Relaxed structures: Fm-3m BaF2(110) on Pnma PbBr2(100)

5 cells of BaF2(110) on 3 of PbBr2(100), with [1-11] along [011]; the film is strained by +4.1% and −2.6% in the plane and −0.8% along its normal. The learned potential PET-MAD placed the film on the substrate, for up to three pairs of terminations. DFT then relaxed up to 6 Å on each side of the interface, with the rest of the substrate held and the rest of the film rigid, and the same atoms of each slab alone.

The interface (45 Ba, 60 Br, 90 F and 30 Pb atoms), relaxed in r2SCAN+rVV10:
225
Lattice="4.7317 9.5743 0 -9.4634 9.5743 0 0 0 53.76" pbc="T T F"
Br -5.886 6.446 6.942
Br -1.154 6.446 6.942
Br -5.886 16.02 6.942
Br -8.27 9.353 7.855
Br -3.538 9.353 7.855
Br 1.194 9.353 7.855
Pb -3.482 6.343 8.71
Pb 1.25 6.343 8.71
Pb -3.482 15.918 8.71
Pb -5.918 10.669 9.277
Pb -1.186 10.669 9.277
Pb 3.546 10.669 9.277
Br -1.181 4.074 9.67
Br -5.912 13.649 9.67
Br -1.18 13.649 9.67
Br -5.919 8.073 10.784
Br -1.187 8.073 10.784
Br 3.545 8.073 10.784
Br -8.279 11.191 11.238
Br -3.547 11.191 11.238
Br 1.185 11.191 11.238
Br -3.548 5.545 12.122
Br 1.183 5.545 12.122
Br -3.548 15.12 12.122
Pb -8.28 8.703 12.864
Pb -3.549 8.703 12.864
Pb 1.183 8.703 12.864
Pb -1.183 3.916 13.12
Pb -5.915 13.49 13.12
Pb -1.183 13.49 13.12
Br -5.915 10.324 13.855
Br -1.183 10.324 13.855
Br 3.549 10.324 13.855
Br -5.915 6.341 14.852
Br -1.183 6.341 14.852
Br -5.915 15.915 14.852
Br 1.183 3.233 15.137
Br -3.549 12.808 15.137
Br 1.183 12.808 15.137
Br -8.28 8.825 16.134
Br -3.549 8.825 16.134
Br 1.183 8.825 16.134
Pb -3.549 5.658 16.87
Pb 1.183 5.658 16.87
Pb -3.549 15.233 16.87
Pb -5.915 10.445 17.125
Pb -1.183 10.445 17.125
Pb 3.549 10.445 17.125
Br -1.183 4.037 17.86
Br -5.915 13.612 17.86
Br -1.183 13.612 17.86
Br -5.915 8.021 18.858
Br -1.183 8.021 18.858
Br 3.549 8.021 18.858
Br -8.28 11.128 19.142
Br -3.549 11.128 19.142
Br 1.183 11.128 19.142
Br -3.549 5.537 20.139
Br 1.183 5.537 20.139
Br -3.549 15.111 20.139
Pb -8.28 8.703 20.875
Pb -3.549 8.703 20.875
Pb 1.183 8.703 20.875
Pb -1.183 3.916 21.13
Pb -5.915 13.49 21.13
Pb -1.183 13.49 21.13
Br -5.874 10.29 21.934
Br -1.188 10.265 21.928
Br 3.502 10.273 21.955
Br -5.993 16.048 22.669
Br -5.87 6.344 22.815
Br -1.189 6.423 22.782
Br 1.173 12.867 23.02
Br -3.52 12.838 23.232
Br 1.131 3.206 23.327
Br -8.271 8.937 24.356
Pb 1.139 6.009 24.71
Pb -3.524 15.569 24.733
Br -3.617 8.823 24.799
Br 1.073 8.974 25.04
Pb -1.318 10.775 24.991
Pb -3.696 5.472 25.161
Pb -0.517 1.575 25.387
Pb -5.537 11.295 25.402
Br -5.959 14.336 26.17
Br -0.914 4.594 26.277
Br 0.646 12.462 26.468
Br -1.427 15.583 26.66
Br -3.3 11.899 26.967
Br -7.903 11.174 27.229
F -1.24 1.634 29.424
F 1.192 6.25 29.503
F -4.083 7.394 29.526
F -0.313 9.31 29.52
F -5.446 10.095 29.479
F -4.493 17.738 29.492
Ba -0.022 3.953 29.638
F -2.588 4.332 29.583
Ba -6.656 7.784 29.63
F -6.915 13.154 29.61
F -3.154 15.064 29.588
Ba -5.702 15.426 29.639
Ba -2.876 9.689 29.665
Ba 0.922 11.611 29.7
F -1.624 11.967 29.658
Ba -3.342 5.867 31.594
Ba 0.446 7.772 31.573
Ba 4.236 9.687 31.556
Ba -6.183 11.607 31.595
Ba -2.398 13.531 31.612
F 0.649 2.512 31.677
F -0.717 5.373 31.686
F -5.956 6.374 31.684
F 3.062 7.283 31.672
F -2.167 8.267 31.696
F -7.349 9.202 31.674
F 1.637 10.166 31.703
F -3.585 11.104 31.698
F 0.225 13.047 31.73
F -5.012 14.017 31.703
F -1.194 1.535 33.814
Ba -0.031 3.946 33.85
F -2.641 4.443 33.828
F 1.137 6.359 33.816
F -4.04 7.286 33.826
F -0.249 9.196 33.816
F -5.489 10.184 33.827
F -1.702 12.096 33.832
F -6.88 13.026 33.819
F -3.093 14.952 33.834
F -4.544 17.853 33.805
Ba -6.657 7.781 33.852
Ba -2.868 9.691 33.858
Ba 0.92 11.604 33.863
Ba -5.712 15.441 33.851
F 0.67 2.519 35.994
F -0.732 5.377 35.994
Ba -3.343 5.863 35.994
F -5.955 6.349 35.994
F 3.054 7.292 35.994
Ba 0.443 7.778 35.994
F -2.169 8.264 35.994
F -7.356 9.207 35.994
Ba 4.228 9.693 35.994
F 1.616 10.179 35.994
F -3.571 11.122 35.994
Ba -6.182 11.607 35.994
F 0.215 13.037 35.994
Ba -2.396 13.522 35.994
F -5.008 14.008 35.994
F -1.205 1.547 38.153
Ba -0.03 3.948 38.153
F -2.642 4.434 38.153
F 1.143 6.349 38.153
F -4.044 7.292 38.153
Ba -6.655 7.778 38.153
F -0.259 9.207 38.153
Ba -2.869 9.693 38.153
F -5.481 10.179 38.153
Ba 0.916 11.607 38.153
F -1.696 12.094 38.153
F -6.883 13.037 38.153
F -3.098 14.951 38.153
Ba -5.709 15.437 38.153
F -4.535 17.838 38.153
F 0.67 2.519 40.312
F -0.732 5.377 40.312
Ba -3.343 5.863 40.312
F -5.955 6.349 40.312
F 3.054 7.292 40.312
Ba 0.443 7.778 40.312
F -2.169 8.264 40.312
F -7.356 9.207 40.312
Ba 4.228 9.693 40.312
F 1.616 10.179 40.312
F -3.571 11.122 40.312
Ba -6.182 11.607 40.312
F 0.215 13.037 40.312
Ba -2.396 13.522 40.312
F -5.008 14.008 40.312
F -1.199 1.537 42.492
Ba -0.032 3.949 42.455
F -2.649 4.444 42.492
F 1.137 6.359 42.492
F -4.038 7.282 42.492
Ba -6.656 7.779 42.455
F -0.253 9.197 42.492
Ba -2.871 9.693 42.455
F -5.488 10.189 42.492
Ba 0.915 11.608 42.455
F -1.702 12.104 42.492
F -6.877 13.026 42.492
F -3.092 14.941 42.492
Ba -5.71 15.438 42.455
F -4.542 17.849 42.492
F 0.663 2.534 44.63
F -0.728 5.368 44.629
F -5.962 6.364 44.63
F 3.057 7.283 44.629
F -2.176 8.279 44.63
F -7.353 9.198 44.629
F 1.609 10.194 44.63
F -3.567 11.113 44.629
F 0.218 13.028 44.629
F -5.015 14.024 44.63
Ba -3.346 5.865 44.733
Ba 0.44 7.78 44.733
Ba 4.225 9.695 44.733
Ba -6.185 11.609 44.733
Ba -2.399 13.524 44.733
Ba -0.031 3.951 46.667
Ba -6.655 7.78 46.667
Ba -2.87 9.695 46.667
Ba 0.915 11.61 46.667
Ba -5.709 15.44 46.667
F -1.251 1.666 46.778
F -2.597 4.324 46.773
F 1.189 6.239 46.773
F -4.09 7.41 46.778
F -0.305 9.325 46.778
F -5.436 10.069 46.773
F -1.65 11.984 46.773
F -6.929 13.155 46.778
F -3.144 15.07 46.778
F -4.49 17.728 46.773

The strained slab of Fm-3m BaF2(110) alone (45 Ba and 90 F atoms), relaxed in r2SCAN+rVV10:
135
Lattice="4.7317 9.5743 0 -9.4634 9.5743 0 0 0 30.72" pbc="T T F"
F -1.259 1.653 6.733
F -2.584 4.31 6.74
F 1.207 6.208 6.742
F -4.113 7.433 6.739
F -0.332 9.337 6.736
F -5.455 10.091 6.74
F -1.656 11.994 6.745
F -6.924 13.128 6.737
F -3.135 15.065 6.738
F -4.5 17.713 6.74
Ba -0.023 3.927 6.85
Ba -6.671 7.794 6.85
Ba 0.908 11.61 6.845
Ba -5.699 15.409 6.849
Ba -2.891 9.716 6.852
Ba -3.347 5.867 8.77
Ba 0.433 7.773 8.766
Ba 4.212 9.681 8.78
Ba -6.191 11.603 8.793
Ba -2.396 13.526 8.789
F 0.657 2.519 8.891
F -0.732 5.364 8.879
F -5.963 6.37 8.883
F 3.051 7.271 8.88
F -2.182 8.279 8.879
F -7.365 9.198 8.89
F 1.601 10.185 8.879
F -3.575 11.12 8.896
F 0.22 13.03 8.883
F -5.012 14.011 8.893
F -1.206 1.533 11.024
F -2.655 4.444 11.02
F 1.128 6.357 11.022
F -4.04 7.281 11.023
F -0.255 9.192 11.02
F -5.49 10.183 11.028
F -1.705 12.103 11.024
F -6.886 13.027 11.029
F -3.096 14.942 11.028
F -4.549 17.844 11.025
Ba -0.04 3.947 11.06
Ba -6.659 7.775 11.063
Ba -2.872 9.689 11.061
Ba 0.912 11.605 11.058
Ba -5.718 15.435 11.062
F 0.666 2.516 13.203
F -0.736 5.374 13.203
Ba -3.347 5.86 13.203
F -5.959 6.346 13.203
F 3.049 7.289 13.203
Ba 0.438 7.775 13.203
F -2.174 8.261 13.203
F -7.36 9.204 13.203
Ba 4.224 9.69 13.203
F 1.612 10.176 13.203
F -3.575 11.119 13.203
Ba -6.186 11.604 13.203
F 0.21 13.034 13.203
Ba -2.401 13.519 13.203
F -5.013 14.006 13.203
F -1.209 1.544 15.362
Ba -0.035 3.945 15.362
F -2.647 4.431 15.362
F 1.139 6.346 15.362
F -4.048 7.289 15.362
Ba -6.659 7.775 15.362
F -0.263 9.204 15.362
Ba -2.874 9.69 15.362
F -5.486 10.176 15.362
Ba 0.912 11.604 15.362
F -1.7 12.091 15.362
F -6.887 13.034 15.362
F -3.102 14.949 15.362
Ba -5.713 15.434 15.362
F -4.539 17.835 15.362
F 0.666 2.516 17.521
F -0.736 5.374 17.521
Ba -3.347 5.86 17.521
F -5.959 6.346 17.521
F 3.049 7.289 17.521
Ba 0.438 7.775 17.521
F -2.174 8.261 17.521
F -7.36 9.204 17.521
Ba 4.224 9.69 17.521
F 1.612 10.176 17.521
F -3.575 11.119 17.521
Ba -6.186 11.604 17.521
F 0.21 13.034 17.521
Ba -2.401 13.519 17.521
F -5.013 14.006 17.521
F -1.203 1.534 19.702
Ba -0.036 3.946 19.664
F -2.653 4.441 19.701
F 1.132 6.356 19.701
F -4.042 7.279 19.702
Ba -6.66 7.776 19.664
F -0.257 9.194 19.702
Ba -2.875 9.691 19.664
F -5.492 10.186 19.701
Ba 0.91 11.605 19.664
F -1.707 12.101 19.701
F -6.881 13.024 19.702
F -3.096 14.938 19.702
Ba -5.714 15.435 19.664
F -4.546 17.846 19.701
F 0.658 2.532 21.84
F -0.733 5.365 21.838
F -5.966 6.361 21.84
F 3.053 7.28 21.838
F -2.181 8.276 21.84
F -7.357 9.195 21.838
F 1.605 10.191 21.84
F -3.572 11.11 21.838
F 0.214 13.025 21.838
F -5.02 14.021 21.84
Ba -3.35 5.862 21.942
Ba 0.435 7.777 21.942
Ba 4.221 9.692 21.942
Ba -6.189 11.607 21.942
Ba -2.404 13.521 21.942
Ba -0.035 3.948 23.876
Ba -6.66 7.778 23.876
Ba -2.874 9.693 23.876
Ba 0.911 11.607 23.876
Ba -5.713 15.437 23.876
F -1.256 1.663 23.987
F -2.601 4.321 23.982
F 1.184 6.236 23.982
F -4.095 7.407 23.987
F -0.309 9.322 23.987
F -5.44 10.066 23.982
F -1.655 11.981 23.982
F -6.934 13.152 23.987
F -3.148 15.067 23.987
F -4.494 17.726 23.982

The interface (45 Ba, 60 Br, 90 F and 30 Pb atoms), relaxed in r2SCAN+rVV10:
225
Lattice="4.7317 9.5743 0 -9.4634 9.5743 0 0 0 56" pbc="T T F"
Br -3.547 4.79 6.64
Br 1.184 4.79 6.64
Br -3.547 14.365 6.64
Pb -1.185 3.89 8.136
Pb -5.916 13.465 8.136
Pb -1.185 13.465 8.136
Br -5.914 6.201 9.698
Br -1.183 6.201 9.698
Br -5.914 15.776 9.698
Br 1.186 3.035 10.166
Br -3.546 12.609 10.166
Br 1.186 12.609 10.166
Br -8.281 8.888 10.912
Br -3.55 8.888 10.912
Br 1.182 8.888 10.912
Pb -3.549 5.577 11.749
Pb 1.183 5.577 11.749
Pb -3.549 15.151 11.749
Pb -5.919 10.359 12.11
Pb -1.187 10.359 12.11
Pb 3.545 10.359 12.11
Br -1.184 4.048 12.83
Br -5.916 13.622 12.83
Br -1.184 13.622 12.83
Br -5.915 8.021 13.82
Br -1.183 8.021 13.82
Br 3.549 8.021 13.82
Br -8.28 11.128 14.105
Br -3.549 11.128 14.105
Br 1.183 11.128 14.105
Br -3.549 5.537 15.102
Br 1.183 5.537 15.102
Br -3.549 15.111 15.102
Pb -8.28 8.703 15.837
Pb -3.549 8.703 15.837
Pb 1.183 8.703 15.837
Pb -1.183 3.916 16.093
Pb -5.915 13.49 16.093
Pb -1.183 13.49 16.093
Br -5.915 10.324 16.828
Br -1.183 10.324 16.828
Br 3.549 10.324 16.828
Br -5.915 6.341 17.825
Br -1.183 6.341 17.825
Br -5.915 15.915 17.825
Br 1.183 3.233 18.11
Br -3.549 12.808 18.11
Br 1.183 12.808 18.11
Br -8.28 8.825 19.107
Br -3.549 8.825 19.107
Br 1.183 8.825 19.107
Pb -3.549 5.658 19.843
Pb 1.183 5.658 19.843
Pb -3.549 15.233 19.843
Pb -5.915 10.445 20.098
Pb -1.183 10.445 20.098
Pb 3.549 10.445 20.098
Br -1.183 4.037 20.834
Br -5.915 13.612 20.834
Br -1.183 13.612 20.834
Br -5.915 8.021 21.831
Br -1.183 8.021 21.831
Br 3.549 8.021 21.831
Br -8.28 11.128 22.115
Br -3.549 11.128 22.115
Br 1.183 11.128 22.115
Br -3.527 5.535 23.122
Br 1.185 5.541 23.123
Br -3.558 15.101 23.114
Pb -8.314 8.77 23.808
Pb -3.595 8.781 23.814
Pb 1.139 8.772 23.808
Pb -1.185 13.541 24.149
Pb -1.161 3.933 24.152
Pb -5.919 13.537 24.193
Br -5.936 10.242 25.008
Br -1.198 10.229 25.007
Br 3.546 10.222 25.002
Br -5.896 6.46 25.803
Br -1.149 6.423 25.875
Br -5.912 16.018 25.864
Br 1.231 12.823 26.129
Br -3.571 12.867 26.127
Br 1.136 3.276 26.214
Pb -3.627 5.485 27.764
Pb -3.658 15.085 27.837
Pb 1.048 5.477 27.925
Br -1.205 13.748 28.942
Br -5.901 13.857 29.115
Br -1.255 4.474 29.305
F 0.628 6.413 31.99
F -3.595 14.861 32.035
F -5.096 17.907 32.049
F -3.211 4.498 32.141
F -4.523 7.165 32.053
F -0.752 9.066 32.112
F -6.051 10.248 32.1
F 3.026 11.004 32.119
F -7.402 12.917 32.119
Ba -1.959 6.767 32.185
Ba 1.806 8.729 32.199
Ba -8.608 10.64 32.178
F -2.271 12.162 32.179
Ba -4.82 12.541 32.173
Ba -1.033 14.439 32.245
Ba 1.342 4.881 34.121
Ba -5.29 8.709 34.12
Ba -4.349 16.374 34.112
F 0.167 2.469 34.234
Ba -2.449 2.962 34.153
F -1.259 5.377 34.226
F 2.494 7.296 34.218
F -2.677 8.193 34.227
F -7.919 9.209 34.213
F 1.11 10.124 34.243
Ba -1.515 10.611 34.153
F -4.134 11.108 34.241
F -5.505 13.967 34.219
F -0.327 13.008 34.28
F -1.744 15.895 34.254
F -3.143 4.391 36.374
F 0.642 6.299 36.364
Ba -1.979 6.792 36.399
F -4.595 7.287 36.367
Ba 1.807 8.705 36.403
F -0.81 9.194 36.376
F -5.99 10.123 36.363
Ba -8.601 10.621 36.394
F 2.977 11.112 36.374
F -2.209 12.043 36.377
Ba -4.821 12.537 36.392
F -7.437 13.037 36.358
Ba -1.037 14.454 36.408
F -3.656 14.949 36.361
F -5.04 17.785 36.357
F 0.158 2.477 38.539
Ba -2.453 2.962 38.539
Ba 1.333 4.877 38.539
F -1.279 5.364 38.539
F 2.506 7.278 38.539
F -2.681 8.221 38.539
Ba -5.292 8.707 38.539
F -7.904 9.193 38.539
F 1.105 10.136 38.539
Ba -1.506 10.622 38.539
F -4.118 11.108 38.539
F -0.333 13.023 38.539
F -5.52 13.966 38.539
F -1.735 15.881 38.539
Ba -4.345 16.366 38.539
F -3.154 4.392 40.698
F 0.631 6.306 40.698
Ba -1.98 6.792 40.698
F -4.592 7.278 40.698
Ba 1.806 8.707 40.698
F -0.806 9.193 40.698
F -5.993 10.136 40.698
Ba -8.604 10.622 40.698
F 2.979 11.108 40.698
F -2.208 12.051 40.698
Ba -4.819 12.537 40.698
F -7.431 13.023 40.698
Ba -1.033 14.452 40.698
F -3.645 14.938 40.698
F -5.047 17.796 40.698
F 0.158 2.477 42.857
Ba -2.453 2.962 42.857
Ba 1.333 4.877 42.857
F -1.279 5.364 42.857
F 2.506 7.278 42.857
F -2.681 8.221 42.857
Ba -5.292 8.707 42.857
F -7.904 9.193 42.857
F 1.105 10.136 42.857
Ba -1.506 10.622 42.857
F -4.118 11.108 42.857
F -0.333 13.023 42.857
F -5.52 13.966 42.857
F -1.735 15.881 42.857
Ba -4.345 16.366 42.857
F -3.148 4.381 45.038
F 0.637 6.296 45.038
Ba -1.981 6.793 45
F -4.598 7.289 45.037
Ba 1.804 8.708 45
F -0.813 9.204 45.037
F -5.987 10.126 45.038
Ba -8.605 10.623 45
F 2.973 11.118 45.037
F -2.202 12.041 45.038
Ba -4.82 12.538 45
F -7.437 13.033 45.037
Ba -1.035 14.453 45
F -3.652 14.948 45.037
F -5.041 17.785 45.038
F 0.161 2.468 47.174
F -1.287 5.379 47.176
F 2.499 7.294 47.176
F -2.678 8.213 47.174
F -7.911 9.209 47.176
F 1.108 10.127 47.174
F -4.126 11.123 47.176
F -0.34 13.038 47.176
F -5.517 13.957 47.174
F -1.731 15.872 47.174
Ba -2.456 2.965 47.278
Ba 1.33 4.879 47.278
Ba -5.295 8.709 47.278
Ba -1.509 10.624 47.278
Ba -4.348 16.369 47.278
Ba -1.98 6.795 49.212
Ba 1.805 8.71 49.212
Ba -8.604 10.625 49.212
Ba -4.819 12.54 49.212
Ba -1.034 14.454 49.212
F -3.2 4.51 49.323
F 0.585 6.425 49.323
F -4.546 7.169 49.318
F -0.761 9.084 49.318
F -6.04 10.255 49.323
F 3.025 10.998 49.318
F -2.254 12.169 49.323
F -7.385 12.913 49.318
F -3.6 14.828 49.318
F -5.093 17.914 49.323
